Relaxed structures from a DFT study of BO adsorbed on Si-terminated MnP-type RhSi(011) (axes b < a < c)

They can include metastable forms and reference structures, such as a clean host or a free molecule. Learned potentials proposed many of the starting structures, and made any amorphous part.

A slab (BORh48Si48), relaxed in rev-vdW-DF2 with the first 48 atoms held:
98
Lattice="13.2151 0 0 -5.5688 11.9845 0 0 0 22.5" pbc="T T F"
Si 12.645 1.027 6
Si 5.431 1.414 6
Si 7.949 4.023 6
Si 0.735 4.41 6
Si 3.253 7.019 6
Si 9.255 7.406 6
Si -1.443 10.016 6
Si 4.559 10.403 6
Rh 10.353 0.718 6.726
Rh 1.421 2.201 6.726
Rh 5.657 3.714 6.726
Rh 9.94 5.197 6.726
Rh 0.961 6.71 6.726
Rh 5.244 8.194 6.726
Rh -3.735 9.707 6.726
Rh 0.548 11.19 6.726
Rh 3.475 0.243 6.992
Rh 7.711 1.756 6.992
Rh -1.221 3.239 6.992
Rh 3.015 4.752 6.992
Rh 7.298 6.235 6.992
Rh -1.681 7.748 6.992
Rh 2.602 9.231 6.992
Rh 6.838 10.744 6.992
Si 3.701 2.543 7.718
Si 9.702 2.93 7.718
Si -0.995 5.539 7.718
Si 5.006 5.926 7.718
Si 7.524 8.535 7.718
Si 0.31 8.922 7.718
Si 2.828 11.531 7.718
Si -4.386 11.918 7.718
Si 0.161 2.173 8.795
Si 6.162 2.559 8.795
Si 8.68 5.169 8.795
Si 1.466 5.556 8.795
Si 3.984 8.165 8.795
Si -3.23 8.552 8.795
Si -0.712 11.161 8.795
Si 5.289 11.548 8.795
Rh 6.848 0.35 9.521
Rh 11.084 1.863 9.521
Rh 2.152 3.346 9.521
Rh 6.388 4.859 9.521
Rh -2.544 6.343 9.521
Rh 1.692 7.856 9.521
Rh 5.975 9.339 9.521
Rh -3.004 10.852 9.521
Rh 4.223 1.398 9.714
Rh 8.442 2.918 9.738
Rh -0.469 4.397 9.738
Rh 3.742 5.919 9.733
Rh 8.047 7.389 9.732
Rh -0.938 8.916 9.748
Rh 3.348 10.387 9.74
Rh 7.562 11.902 9.732
Si 9.13 0.709 10.496
Si 1.909 1.091 10.465
Si 4.424 3.709 10.474
Si 10.455 4.076 10.482
Si -0.269 6.7 10.495
Si 5.75 7.081 10.485
Si 8.225 9.711 10.49
Si 1.046 10.084 10.494
Si 5.669 0.473 11.633
Si -2.419 9.745 11.588
Si 11.733 0.781 11.68
Si 0.931 3.439 11.679
Si 7.019 3.801 11.667
Si 9.441 6.444 11.66
Si 2.302 6.796 11.672
Si 4.742 9.472 11.675
Rh 3.402 0.127 12.188
Rh 7.72 1.59 12.291
Rh -1.36 3.157 12.263
Rh 3.011 4.57 12.268
Rh 7.13 6.167 12.271
Rh -1.68 7.575 12.28
Rh 2.387 9.2 12.261
Rh 6.853 10.56 12.327
Rh 8.832 8.618 12.447
Rh 0.76 1.107 12.517
Rh 5.021 2.638 12.479
Rh 9.247 4.159 12.503
Rh 0.322 5.637 12.513
Rh 4.522 7.176 12.498
Rh 4.142 11.637 12.52
Rh -0.227 10.181 12.763
Si 9.96 1.953 13.049
Si 2.727 2.311 13.034
Si 5.234 4.951 13.031
Si -1.981 5.337 13.05
Si 0.526 7.945 13.085
Si 6.532 8.339 13.057
Si 1.839 11.359 13.104
Si -4.111 10.897 13.261
B -1.895 10.853 13.866
O -2.956 10.633 14.635

A slab (BORh48Si48), relaxed in rev-vdW-DF2 with the first 48 atoms held:
98
Lattice="13.2151 0 0 -5.5688 11.9845 0 0 0 22.5" pbc="T T F"
Si 12.645 1.027 6
Si 5.431 1.414 6
Si 7.949 4.023 6
Si 0.735 4.41 6
Si 3.253 7.019 6
Si 9.255 7.406 6
Si -1.443 10.016 6
Si 4.559 10.403 6
Rh 10.353 0.718 6.726
Rh 1.421 2.201 6.726
Rh 5.657 3.714 6.726
Rh 9.94 5.197 6.726
Rh 0.961 6.71 6.726
Rh 5.244 8.194 6.726
Rh -3.735 9.707 6.726
Rh 0.548 11.19 6.726
Rh 3.475 0.243 6.992
Rh 7.711 1.756 6.992
Rh -1.221 3.239 6.992
Rh 3.015 4.752 6.992
Rh 7.298 6.235 6.992
Rh -1.681 7.748 6.992
Rh 2.602 9.231 6.992
Rh 6.838 10.744 6.992
Si 3.701 2.543 7.718
Si 9.702 2.93 7.718
Si -0.995 5.539 7.718
Si 5.006 5.926 7.718
Si 7.524 8.535 7.718
Si 0.31 8.922 7.718
Si 2.828 11.531 7.718
Si -4.386 11.918 7.718
Si 0.161 2.173 8.795
Si 6.162 2.559 8.795
Si 8.68 5.169 8.795
Si 1.466 5.556 8.795
Si 3.984 8.165 8.795
Si -3.23 8.552 8.795
Si -0.712 11.161 8.795
Si 5.289 11.548 8.795
Rh 6.848 0.35 9.521
Rh 11.084 1.863 9.521
Rh 2.152 3.346 9.521
Rh 6.388 4.859 9.521
Rh -2.544 6.343 9.521
Rh 1.692 7.856 9.521
Rh 5.975 9.339 9.521
Rh -3.004 10.852 9.521
Rh 4.224 1.399 9.736
Rh 8.449 2.935 9.731
Rh -0.467 4.396 9.734
Rh 3.747 5.917 9.737
Rh -0.949 8.909 9.723
Rh 3.354 10.387 9.737
Rh 7.566 11.91 9.735
Rh 8.022 7.367 9.78
Si 9.125 0.716 10.483
Si 1.925 1.091 10.483
Si 4.418 3.715 10.484
Si 10.485 4.085 10.455
Si -0.257 6.696 10.512
Si 5.743 7.068 10.492
Si 8.249 9.703 10.489
Si 1.06 10.066 10.483
Si 6.955 3.812 11.637
Si 9.483 6.484 11.597
Si 5.616 0.465 11.667
Si 11.7 0.832 11.673
Si 0.889 3.495 11.686
Si 2.32 6.786 11.687
Si 4.762 9.449 11.671
Si -2.377 9.795 11.658
Rh -1.671 7.6 12.243
Rh 3.313 0.181 12.265
Rh 7.698 1.577 12.252
Rh -1.427 3.211 12.298
Rh 3.009 4.587 12.278
Rh 2.463 9.148 12.264
Rh 6.838 10.589 12.277
Rh 9.152 4.117 12.413
Rh 0.707 1.186 12.501
Rh 4.999 2.646 12.496
Rh 4.612 7.129 12.527
Rh 8.845 8.646 12.503
Rh -0.146 10.156 12.503
Rh 4.15 11.637 12.498
Rh 0.285 5.652 12.561
Rh 7.286 6.12 12.671
Si 2.695 2.356 13.042
Si -4.146 10.952 13.037
Si 1.846 11.333 13.032
Si 9.923 1.961 13.076
Si 5.234 4.919 13.126
Si 0.543 7.947 13.061
Si 6.556 8.37 13.085
Si -2.062 5.399 13.263
B 8.91 5.626 13.879
O 10.003 5.807 14.622

A slab (BORh48Si48), relaxed in rev-vdW-DF2 with the first 48 atoms held:
98
Lattice="13.2151 0 0 -5.5688 11.9845 0 0 0 22.5" pbc="T T F"
Si 12.645 1.027 6
Si 5.431 1.414 6
Si 7.949 4.023 6
Si 0.735 4.41 6
Si 3.253 7.019 6
Si 9.255 7.406 6
Si -1.443 10.016 6
Si 4.559 10.403 6
Rh 10.353 0.718 6.726
Rh 1.421 2.201 6.726
Rh 5.657 3.714 6.726
Rh 9.94 5.197 6.726
Rh 0.961 6.71 6.726
Rh 5.244 8.194 6.726
Rh -3.735 9.707 6.726
Rh 0.548 11.19 6.726
Rh 3.475 0.243 6.992
Rh 7.711 1.756 6.992
Rh -1.221 3.239 6.992
Rh 3.015 4.752 6.992
Rh 7.298 6.235 6.992
Rh -1.681 7.748 6.992
Rh 2.602 9.231 6.992
Rh 6.838 10.744 6.992
Si 3.701 2.543 7.718
Si 9.702 2.93 7.718
Si -0.995 5.539 7.718
Si 5.006 5.926 7.718
Si 7.524 8.535 7.718
Si 0.31 8.922 7.718
Si 2.828 11.531 7.718
Si -4.386 11.918 7.718
Si 0.161 2.173 8.795
Si 6.162 2.559 8.795
Si 8.68 5.169 8.795
Si 1.466 5.556 8.795
Si 3.984 8.165 8.795
Si -3.23 8.552 8.795
Si -0.712 11.161 8.795
Si 5.289 11.548 8.795
Rh 6.848 0.35 9.521
Rh 11.084 1.863 9.521
Rh 2.152 3.346 9.521
Rh 6.388 4.859 9.521
Rh -2.544 6.343 9.521
Rh 1.692 7.856 9.521
Rh 5.975 9.339 9.521
Rh -3.004 10.852 9.521
Rh 4.229 1.395 9.732
Rh 8.444 2.928 9.723
Rh -0.475 4.389 9.739
Rh 3.745 5.914 9.732
Rh 8.046 7.387 9.731
Rh -0.946 8.917 9.74
Rh 3.355 10.389 9.737
Rh 7.567 11.914 9.729
Si 9.126 0.73 10.452
Si 1.931 1.084 10.48
Si 4.429 3.7 10.482
Si 10.457 4.07 10.487
Si -0.268 6.701 10.485
Si 5.755 7.071 10.479
Si 8.247 9.7 10.479
Si 1.058 10.082 10.485
Si 7.008 3.789 11.644
Si 5.648 0.443 11.697
Si 11.665 0.828 11.69
Si 0.922 3.464 11.665
Si 9.442 6.459 11.666
Si 2.311 6.779 11.664
Si 4.733 9.431 11.661
Si -2.39 9.781 11.663
Rh 7.723 1.56 12.222
Rh 2.422 9.152 12.24
Rh 6.819 10.576 12.249
Rh 3.32 0.169 12.257
Rh -1.371 3.171 12.288
Rh 3.021 4.571 12.265
Rh 7.147 6.158 12.263
Rh -1.684 7.572 12.268
Rh 4.123 11.613 12.431
Rh 0.71 1.173 12.495
Rh 5.028 2.635 12.502
Rh 9.227 4.139 12.475
Rh 0.319 5.637 12.501
Rh 4.543 7.152 12.5
Rh 8.831 8.639 12.502
Rh -0.163 10.15 12.509
Si 2.718 2.338 13.039
Si 5.251 4.939 13.042
Si 6.534 8.338 13.04
Si -4.161 10.948 13.026
Si -1.992 5.336 13.06
Si 0.55 7.934 13.063
Si 1.801 11.25 13.243
Si 10.023 1.985 13.3
B 8.598 0.829 14.041
O 2.318 11.911 14.786

A slab (BORh48Si48), relaxed in rev-vdW-DF2 with the first 48 atoms held:
98
Lattice="13.2151 0 0 -5.5688 11.9845 0 0 0 22.5" pbc="T T F"
Si 12.645 1.027 6
Si 5.431 1.414 6
Si 7.949 4.023 6
Si 0.735 4.41 6
Si 3.253 7.019 6
Si 9.255 7.406 6
Si -1.443 10.016 6
Si 4.559 10.403 6
Rh 10.353 0.718 6.726
Rh 1.421 2.201 6.726
Rh 5.657 3.714 6.726
Rh 9.94 5.197 6.726
Rh 0.961 6.71 6.726
Rh 5.244 8.194 6.726
Rh -3.735 9.707 6.726
Rh 0.548 11.19 6.726
Rh 3.475 0.243 6.992
Rh 7.711 1.756 6.992
Rh -1.221 3.239 6.992
Rh 3.015 4.752 6.992
Rh 7.298 6.235 6.992
Rh -1.681 7.748 6.992
Rh 2.602 9.231 6.992
Rh 6.838 10.744 6.992
Si 3.701 2.543 7.718
Si 9.702 2.93 7.718
Si -0.995 5.539 7.718
Si 5.006 5.926 7.718
Si 7.524 8.535 7.718
Si 0.31 8.922 7.718
Si 2.828 11.531 7.718
Si -4.386 11.918 7.718
Si 0.161 2.173 8.795
Si 6.162 2.559 8.795
Si 8.68 5.169 8.795
Si 1.466 5.556 8.795
Si 3.984 8.165 8.795
Si -3.23 8.552 8.795
Si -0.712 11.161 8.795
Si 5.289 11.548 8.795
Rh 6.848 0.35 9.521
Rh 11.084 1.863 9.521
Rh 2.152 3.346 9.521
Rh 6.388 4.859 9.521
Rh -2.544 6.343 9.521
Rh 1.692 7.856 9.521
Rh 5.975 9.339 9.521
Rh -3.004 10.852 9.521
Rh 4.222 1.402 9.74
Rh -0.474 4.388 9.732
Rh 3.75 5.915 9.736
Rh 8.045 7.388 9.737
Rh -0.948 8.916 9.738
Rh 3.347 10.379 9.724
Rh 7.569 11.909 9.734
Rh 8.441 2.906 9.763
Si 9.146 0.692 10.462
Si 1.928 1.084 10.489
Si 4.438 3.702 10.487
Si 10.456 4.082 10.482
Si -0.267 6.7 10.483
Si 5.754 7.079 10.492
Si 8.249 9.701 10.486
Si 1.061 10.067 10.473
Si 5.597 0.459 11.626
Si 7.012 3.838 11.638
Si 11.708 0.811 11.664
Si 0.929 3.463 11.663
Si 9.443 6.474 11.667
Si 2.325 6.779 11.662
Si 4.745 9.473 11.662
Si -2.388 9.793 11.665
Rh 3.315 0.179 12.274
Rh -1.373 3.175 12.276
Rh 3.036 4.565 12.262
Rh 7.145 6.178 12.289
Rh -1.675 7.581 12.269
Rh 2.448 9.152 12.254
Rh 6.83 10.589 12.27
Rh 7.623 1.616 12.372
Rh 0.719 1.177 12.511
Rh 9.24 4.169 12.491
Rh 0.329 5.638 12.502
Rh 4.545 7.172 12.51
Rh 8.835 8.648 12.508
Rh -0.153 10.158 12.491
Rh 4.114 11.66 12.507
Rh 5.034 2.651 12.574
Si 9.951 1.964 13.047
Si -1.979 5.352 13.04
Si 0.555 7.941 13.042
Si 1.836 11.305 13.041
Si 2.714 2.35 13.065
Si 5.246 4.974 13.07
Si 6.533 8.357 13.05
Si -4.152 10.949 13.053
B 6.684 2.001 14.146
O 6.344 2.104 15.326
